Relaxed structures: amorphous Co65B24P6Fe5

A learned potential made each cell by melting and quenching, and DFT then relaxed it at 0 K.

A cell of the glass, with its volume free (B24Co64Fe5P6), relaxed in r2SCAN:
99
Lattice="9.8118 0 0 0 9.8118 0 0 0 9.8118" pbc="T T T"
B 1.102 2.664 0.115
Co 2.683 7.938 0.166
Co 4.126 9.781 0.181
Co 4.721 6.49 0.275
B 6.413 5.375 0.355
B 1.338 6.309 0.408
B 9.411 5.964 0.472
Co 0.249 8.236 0.596
Co 3.051 2.074 0.791
Co 9.154 3.182 0.916
B 6.988 3.723 0.935
Co 9.396 0.836 1.277
Co 6.184 0.319 1.352
Co 2.003 0.018 1.6
Co 5.455 2.531 1.574
Co 1.516 3.972 1.745
B 8.686 7.141 1.652
B 1.204 1.981 1.786
Co 7.969 5.322 1.795
Co 2.931 5.876 1.76
Co 7.988 8.889 1.839
Co 6.269 7.223 2.033
B 1.898 7.775 2.04
Co 5.59 4.828 2.119
P 3.72 3.703 2.179
Co 3.934 8.229 2.303
Co 0.488 6.238 2.407
B 9.53 4.366 2.52
Co 4.2 0.739 2.633
B 4.57 6.38 2.721
Co 7.566 3.071 2.792
B 0.756 0.834 3.065
Co 0.272 8.662 3.11
Co 8.264 0.783 3.378
Co 0.08 2.699 3.448
Co 2.537 2.291 3.456
B 6.499 5.896 3.614
Co 8.203 7.142 3.621
Co 6.337 9.056 3.628
Co 6.003 1.644 3.763
Co 2.417 7.059 4.009
Co 2.323 9.578 3.99
Co 3.942 4.823 4.091
Fe 1.485 4.762 4.204
B 4.323 9.105 4.174
Fe 8.658 4.879 4.33
B 0.317 6.836 4.326
Co 4.875 7.209 4.413
Co 6.256 4.041 4.524
B 4.645 2.849 4.86
Co 0.153 0.77 5.04
B 7.248 0.659 5.143
Co 3.871 1.029 5.2
Co 8.139 2.552 5.224
Co 8.326 8.809 5.249
Co 0.962 8.366 5.533
Co 6.947 6.646 5.564
P 0.635 2.881 5.669
B 5.36 5.524 5.699
Co 2.839 3.229 5.757
Co 3.33 8.438 5.957
Fe 5.803 9.096 5.951
Co 9.274 6.518 6.079
Co 5.882 1.718 6.164
Co 3.425 5.915 6.234
B 5.125 7.158 6.419
Co 2.006 0.758 6.524
Fe 7.49 4.533 6.52
Co 4.978 3.911 6.734
B 1.688 6.89 6.679
Co 1.25 4.808 6.779
B 4.251 0.186 7.071
Co 7.971 0.835 7.14
P 9.435 8.98 7.244
B 3.144 4.243 7.55
B 9.246 5.061 7.538
Co 7.342 8.12 7.534
P 6.808 2.805 7.712
Fe 9.221 2.957 7.651
B 7.919 6.22 7.71
Co 5.866 5.915 7.925
Co 1.673 8.571 7.928
Co 4.002 1.956 8.021
Co 1.773 2.722 8.08
Co 4.421 8.073 8.061
Co 5.879 0.341 8.302
Co 0.017 6.818 8.432
Co 2.554 6.157 8.494
Co 0.181 0.832 8.714
P 2.352 0.624 8.927
Co 7.965 4.604 9.101
Co 5.549 3.78 9.236
Co 0.714 4.594 9.2
Co 8.054 9.459 9.37
Co 7.36 1.985 9.642
Co 3.261 4.209 9.576
B 5.199 1.73 9.671
Co 7.6 6.966 9.713
P 5.943 8.394 9.712

A cell of the glass, with its volume free (B24Co66Fe5P6), relaxed in r2SCAN:
101
Lattice="9.8879 0 0 0 9.8879 0 0 0 9.8879" pbc="T T T"
B 3.998 2.069 0.075
Co 7.633 8.929 0.119
Co 2.523 0.724 0.15
B 3.616 8.976 0.259
Co 7.268 6.559 0.404
Co 9.836 0.203 0.627
Co 5.12 0.339 0.561
Co 9.605 7.354 0.616
Fe 2.251 3.17 0.689
Co 1.282 5.517 0.795
Co 3.731 5.152 0.897
B 5.231 6.505 0.908
Co 9.496 2.73 0.952
Co 7.525 1.27 1.228
B 4.491 3.355 1.172
Co 3.412 7.423 1.402
B 7.569 3.274 1.491
Co 6.092 4.743 1.454
Co 8.81 5.111 1.726
B 8.124 7.783 1.742
B 1.342 7.18 1.867
Co 5.92 8.188 1.872
B 0.906 3.906 1.971
Co 3.696 1.66 2.124
Co 1.81 9.179 2.225
Co 1.245 1.631 2.292
B 9.152 1.21 2.456
B 2.635 5.676 2.483
P 5.869 0.535 2.665
Co 6.017 2.712 2.655
Co 7.926 9.388 2.796
Co 4.039 3.979 3.12
Co 4.658 6.349 3.124
Co 7.298 6.6 3.057
Co 0.764 5.413 3.236
Co 9.681 7.721 3.163
Co 4.187 9.051 3.221
Fe 9.314 3.274 3.262
B 0.027 9.746 3.261
P 6.232 4.773 3.667
Fe 2.352 7.365 3.769
P 2.57 0.663 3.891
Co 7.725 1.635 3.89
Co 2.234 2.903 4.132
Co 4.497 1.627 4.388
Co 8.382 4.991 4.624
Co 0.181 1.486 4.683
Co 2.685 5.216 4.747
Co 1.243 9.077 4.829
Co 6.3 9.777 4.782
Co 5.947 7.569 4.864
B 4.026 7.063 5.011
P 8.328 7.132 4.993
Co 6.594 3.353 5.231
Co 8.67 9.288 5.179
B 8.684 3.003 5.317
Co 0.552 4.09 5.352
Co 4.918 5.255 5.385
Co 0.543 6.432 5.352
Co 3.887 9.054 5.589
Co 2.383 1.108 6.113
P 5.625 1.509 6.215
B 1.984 3.074 6.215
Co 7.828 1.494 6.3
Co 4.041 3.188 6.325
B 0.212 0.301 6.381
Co 6.97 6.014 6.532
Co 2.479 7.173 6.476
B 7.529 8.156 6.6
B 1.998 9.116 6.733
Co 0.253 8.199 6.896
Co 0.231 2.245 6.995
Co 8.549 4.142 7.042
Co 4.833 7.194 7.006
Co 2.302 4.805 7.158
Co 5.981 9.35 7.216
B 4.36 5.168 7.31
Fe 6.221 3.631 7.607
Co 8.476 9.685 7.772
B 6.6 7.384 8.033
Co 4.532 1.423 8.115
Co 3.494 9.147 8.052
Co 1.073 0.252 8.232
Co 2.302 2.458 8.178
B 7.602 5.557 8.323
Co 0.919 6.356 8.318
Co 8.514 7.266 8.267
Fe 8.486 2.063 8.751
Co 4.045 3.825 8.805
Co 0.375 3.938 8.847
Co 3.293 6.541 8.784
P 6.633 0.712 8.905
Co 5.633 5.612 8.859
B 9.761 8.654 8.974
B 2.263 4.742 9.169
B 0.779 1.882 9.416
B 9.154 5.689 9.435
Co 5.24 8 9.408
Co 7.836 4.153 9.583
Co 1.774 8.264 9.736
Co 6.005 2.657 9.866

A cell of the glass, with its volume free (B24Co64Fe5P6), relaxed in r2SCAN:
99
Lattice="9.8196 0 0 0 9.8196 0 0 0 9.8196" pbc="T T T"
Co 3.67 1.59 0.021
Co 5.734 9.813 0.364
Co 9.206 1.021 0.485
B 2.861 3.374 0.51
B 8.361 7.125 0.462
P 3.486 9.302 0.494
Co 8.317 3.346 0.816
B 7.103 1.512 0.927
Fe 4.661 7.287 0.856
B 6.854 8 0.936
Co 0.251 8.162 1.035
Co 1.653 0.663 1.15
Co 4.417 4.709 1.071
Co 0.902 3.093 1.155
Co 9.629 5.535 1.236
Co 6.852 5.944 1.175
B 1.661 6.578 1.308
Co 5.356 2.435 1.571
Co 7.644 9.555 1.846
B 9.492 1.832 2.218
Co 2.424 8.342 2.193
B 6.271 0.958 2.449
Fe 3.112 2.369 2.364
Co 2.048 4.692 2.405
Co 4.284 0.247 2.472
B 5.426 5.631 2.627
Co 8.447 7.322 2.591
Co 6.707 4.079 2.806
Co 3.606 6.45 2.841
Co 0.083 9.672 2.816
Co 5.897 7.641 2.862
Co 9.224 3.724 2.966
B 2.259 0.307 3.135
B 7.095 6.037 3.235
Co 0.937 6.733 3.221
Co 4.347 4.098 3.517
Co 8.089 1.459 3.613
Co 1.028 1.895 3.709
B 8.113 9.129 3.71
Co 5.584 2.098 4.014
Co 6.217 9.599 4.138
B 9.496 8.212 4.207
Co 3.824 8.48 4.237
Co 8.298 5.206 4.541
Co 3.285 1.212 4.576
P 2.62 3.315 4.573
Co 0.836 4.611 4.587
P 7.363 3.223 4.702
Co 1.463 9.145 4.69
Co 5.705 5.731 4.772
Co 2.767 5.864 4.906
Co 7.56 7.548 4.881
B 5.558 7.754 4.931
Co 9.36 2.812 5.504
Co 0.353 6.89 5.481
Co 8.904 9.805 5.514
B 5.094 0.821 5.56
B 2.399 7.704 5.758
Co 4.581 3.002 6.07
Co 1.272 1.238 6.225
Co 6.924 1.603 6.15
Co 4.305 7.169 6.405
Co 3.396 9.542 6.373
P 7.489 5.834 6.46
Co 6.031 8.99 6.465
Co 2.036 3.697 6.678
P 3.84 5.034 6.705
Co 9.612 5.046 6.728
Fe 0.82 8.628 7.023
Co 8.335 7.724 7.158
Co 1.918 6.198 7.295
B 7.796 9.769 7.276
P 3.074 1.79 7.397
B 0.184 2.938 7.381
Co 5.835 4.957 7.482
Co 7.979 3.474 7.552
B 2.762 7.997 7.566
Co 5.08 1.079 7.687
B 6.044 2.88 7.75
Co 9.512 0.817 7.855
B 6.432 9.358 8.345
Co 4.417 8.627 8.406
Co 2.183 0.062 8.507
Co 3.994 3.59 8.539
Co 7.318 1.447 8.728
Co 3.967 6.18 8.658
Fe 7.944 5.499 8.848
Fe 0.11 6.855 8.813
Co 6.358 7.326 8.795
Co 1.525 2.345 8.862
B 9.192 2.512 8.944
Co 0.185 4.377 8.926
B 0.437 9.303 9.233
Co 8.218 8.922 9.304
B 5.535 2.016 9.424
B 5.638 5.529 9.418
Co 2.267 7.646 9.503
Co 6.376 3.752 9.624
Co 2.14 5.179 9.764

A cell of the glass, with its volume free (B24Co66Fe5P6), relaxed in r2SCAN:
101
Lattice="9.8863 0 0 0 9.8863 0 0 0 9.8863" pbc="T T T"
P 0.023 0.957 0.118
B 5.636 3.571 0.101
B 9.161 5.3 0.335
B 0.502 6.853 0.281
Fe 2.485 0.012 0.405
B 7.371 5.76 0.413
Co 7.985 9.493 0.372
Co 6.547 1.631 0.511
Co 7.673 3.733 0.48
Co 1.3 5.05 0.772
Co 4.229 6.684 0.834
Co 3.833 4.138 0.912
Co 0.354 8.767 1.089
Co 5.011 9.63 1.165
B 5.083 2.632 1.468
Co 5.932 5.165 1.663
Fe 6.964 7.478 1.703
Co 2.101 7.301 1.802
Co 1.03 1.634 1.851
B 2.743 5.489 1.918
B 7.033 0.074 2.021
Co 8.446 1.647 1.986
Co 3.488 1.639 2.064
Co 9.505 6.602 2.072
Co 9.594 3.874 2.204
P 6.983 3.317 2.518
Co 2.22 3.655 2.654
Co 4.137 8.065 2.715
Co 2.368 9.565 2.692
Co 5.844 1.388 2.887
Co 8.549 8.775 2.858
B 0.813 8.078 3.047
B 5.726 6.682 3.195
Co 4.778 3.505 3.297
Co 3.991 5.664 3.311
Co 6.114 8.869 3.428
B 9.811 2.069 3.516
P 8.966 5.37 3.738
Co 1.575 5.755 3.809
Co 0.407 9.877 3.892
Co 2.044 1.779 3.992
Co 6.682 4.937 4.024
Co 7.78 0.808 4.135
Co 4.142 0.162 4.305
Co 7.403 7.138 4.388
Co 0.547 3.723 4.571
Co 9.779 7.334 4.575
Co 2.394 8.012 4.602
B 4.213 2.079 4.684
Fe 8.095 3.076 4.683
B 5.857 1.331 4.949
Co 3.119 3.765 5.018
B 4.856 4.989 5.012
Co 4.887 7.116 5.016
B 3.171 5.933 5.232
Co 9.814 1.481 5.601
Co 8.557 9.126 5.582
Co 5.629 3.278 5.718
Co 6.17 9.264 5.715
Co 8.804 5.31 5.868
Co 2.48 1.011 6.021
B 1.052 6.851 6.072
B 1.418 2.852 6.224
P 3.948 8.913 6.162
B 7.214 7.608 6.318
Fe 0.948 9.086 6.33
Co 1.707 4.984 6.445
Co 6.531 5.574 6.397
Co 7.348 1.492 6.468
B 7.411 3.727 6.678
Co 4.77 1.101 6.769
Co 4.267 5.141 6.925
Co 9.386 3.387 7.038
Co 2.908 7.197 6.953
Co 9.111 7.286 7.096
B 9.138 0.41 7.187
Co 5.393 7.478 7.304
Co 3.098 2.979 7.454
B 1.092 7.458 7.752
Co 0.857 1.555 7.938
Co 7.55 9.01 7.875
B 7.206 6.856 7.978
B 1.313 3.733 8.078
P 2.875 0.9 8.19
Co 6.291 3.037 8.171
Co 8.002 4.989 8.305
Co 0.433 5.617 8.446
P 6.178 0.699 8.473
Co 0.07 9.035 8.62
Co 8.305 1.639 8.674
B 4.426 3.824 8.685
B 4.09 6.833 8.678
Fe 4.205 9.054 8.704
Co 2.859 5.141 8.784
Co 5.639 5.452 9.012
Co 2.216 7.517 9.344
Co 4.37 1.839 9.441
Co 9.821 3.348 9.541
Co 6.046 7.867 9.542
Co 8.513 7.193 9.553
Co 2.18 2.75 9.851
